Relaxed structures: P63/mmc Ta2GaC(0001) on Fm-3m TaN(100)

6 cells of Ta2GaC(0001) on 5 of TaN(100), with [11-20] along [011]; the film is strained by +0.2% and −3.6% in the plane and +1.6% along its normal. The learned potential PET-MAD placed the film on the substrate, for up to three pairs of terminations. DFT then relaxed up to 6 Å on each side of the interface, with the rest of the substrate held and the rest of the film rigid, and the same atoms of each slab alone.

The interface (12 C, 12 Ga, 30 N and 54 Ta atoms), relaxed in r2SCAN+rVV10:
108
Lattice="3.1032 0 0 0 15.5158 0 0 0 40.32" pbc="T T F"
N 2.826 3.003 7.296
N 2.826 6.106 7.296
N 2.826 9.209 7.296
N 2.826 12.312 7.296
N 2.826 15.415 7.296
Ta 1.272 1.448 7.657
Ta 1.272 4.551 7.657
Ta 1.272 7.654 7.657
Ta 1.272 10.757 7.657
Ta 1.272 13.86 7.657
Ta 2.865 3.025 9.582
Ta 2.865 6.128 9.582
Ta 2.865 9.231 9.582
Ta 2.865 12.334 9.582
Ta 2.865 15.437 9.582
N 1.314 1.476 9.833
N 1.314 4.58 9.833
N 1.314 7.683 9.833
N 1.314 10.786 9.833
N 1.314 13.889 9.833
N 2.802 3.011 11.837
N 2.802 6.114 11.837
N 2.802 9.217 11.837
N 2.802 12.32 11.837
N 2.802 15.423 11.837
Ta 1.259 1.462 12.048
Ta 1.259 4.565 12.048
Ta 1.259 7.668 12.048
Ta 1.259 10.771 12.048
Ta 1.259 13.874 12.048
Ta 2.926 3.211 14.042
Ta 2.915 12.395 14.039
N 1.351 1.567 14.102
Ta 2.959 6.131 14.061
Ta 2.958 9.265 14.072
Ta 2.896 15.429 14.141
N 1.406 7.7 14.173
N 1.386 10.824 14.293
N 1.39 4.665 14.45
N 1.358 13.886 14.365
Ta 1.348 1.385 16.213
N 2.914 12.37 16.212
N 2.916 3 16.257
Ta 1.325 7.693 16.296
N 2.911 9.267 16.268
N 2.909 6.133 16.361
Ta 1.359 10.903 16.518
N 2.911 15.305 16.514
Ta 1.356 4.557 16.665
Ta 1.357 13.749 16.847
N 1.356 1.628 18.277
N 1.36 7.643 18.369
N 1.356 10.326 18.38
Ta 2.905 3.112 18.71
Ta 2.905 0.252 18.811
N 1.354 4.646 18.935
Ta 2.906 6.123 18.884
N 1.354 14.252 18.978
Ta 2.909 9.051 19.124
Ta 1.349 12.181 19.276
Ta 1.353 4.459 21.114
Ta 1.352 14.622 21.18
Ta 2.904 1.747 21.368
Ta 2.903 7.005 21.489
Ta 1.35 9.57 21.594
Ta 2.902 12.099 21.576
C 1.352 2.65 22.518
C 2.904 5.184 22.589
C 2.903 15.51 22.587
C 1.351 7.787 22.749
C 2.902 10.385 22.841
C 1.351 13.003 22.775
Ta 2.903 3.437 23.838
Ta 1.351 0.882 23.854
Ta 1.351 5.988 23.906
Ta 2.902 8.608 24.019
Ta 1.351 11.256 24.043
Ta 2.902 13.876 23.965
Ga 2.902 1.716 26.129
Ga 1.35 4.302 26.129
Ga 2.902 6.888 26.129
Ga 1.35 9.474 26.129
Ga 2.902 12.06 26.129
Ga 1.35 14.646 26.129
Ta 1.35 0.887 28.304
Ta 2.902 3.473 28.304
Ta 1.35 6.059 28.304
Ta 2.902 8.645 28.304
Ta 1.35 11.231 28.304
Ta 2.902 13.816 28.304
C 2.905 0.033 29.584
C 1.353 2.619 29.584
C 2.905 5.205 29.584
C 1.353 7.791 29.584
C 2.905 10.377 29.584
C 1.353 12.963 29.584
Ta 2.905 1.771 30.849
Ta 1.354 4.357 30.849
Ta 2.905 6.943 30.849
Ta 1.354 9.529 30.849
Ta 2.905 12.115 30.849
Ta 1.354 14.7 30.849
Ga 1.349 0.906 33.009
Ga 2.901 3.492 33.009
Ga 1.349 6.078 33.009
Ga 2.901 8.664 33.009
Ga 1.349 11.25 33.009
Ga 2.901 13.836 33.009

The strained slab of P63/mmc Ta2GaC(0001) alone (12 C, 12 Ga and 24 Ta atoms), relaxed in r2SCAN+rVV10:
48
Lattice="3.1032 0 0 0 15.5158 0 0 0 25.6" pbc="T T F"
Ta 2.873 1.795 7.053
Ta 1.321 4.38 7.053
Ta 2.873 6.966 7.053
Ta 1.321 9.553 7.053
Ta 2.873 12.138 7.053
Ta 1.321 14.724 7.053
C 2.873 0.048 8.268
C 1.322 2.634 8.268
C 2.873 5.22 8.267
C 1.322 7.806 8.267
C 2.873 10.392 8.267
C 1.322 12.978 8.267
Ta 1.322 0.89 9.533
Ta 2.873 3.476 9.533
Ta 1.322 6.062 9.533
Ta 2.873 8.648 9.533
Ta 1.322 11.233 9.533
Ta 2.873 13.819 9.533
Ga 2.873 1.726 11.723
Ga 1.321 4.312 11.723
Ga 2.873 6.898 11.723
Ga 1.321 9.484 11.723
Ga 2.873 12.07 11.723
Ga 1.321 14.656 11.723
Ta 1.322 0.897 13.898
Ta 2.873 3.483 13.898
Ta 1.322 6.069 13.898
Ta 2.873 8.655 13.898
Ta 1.322 11.241 13.898
Ta 2.873 13.826 13.898
C 2.876 0.043 15.178
C 1.324 2.629 15.178
C 2.876 5.215 15.178
C 1.324 7.801 15.178
C 2.876 10.387 15.178
C 1.324 12.973 15.178
Ta 2.877 1.781 16.443
Ta 1.325 4.367 16.443
Ta 2.877 6.953 16.443
Ta 1.325 9.539 16.443
Ta 2.877 12.125 16.443
Ta 1.325 14.71 16.443
Ga 1.321 0.916 18.603
Ga 2.872 3.502 18.603
Ga 1.321 6.088 18.603
Ga 2.872 8.674 18.603
Ga 1.321 11.26 18.603
Ga 2.872 13.846 18.603
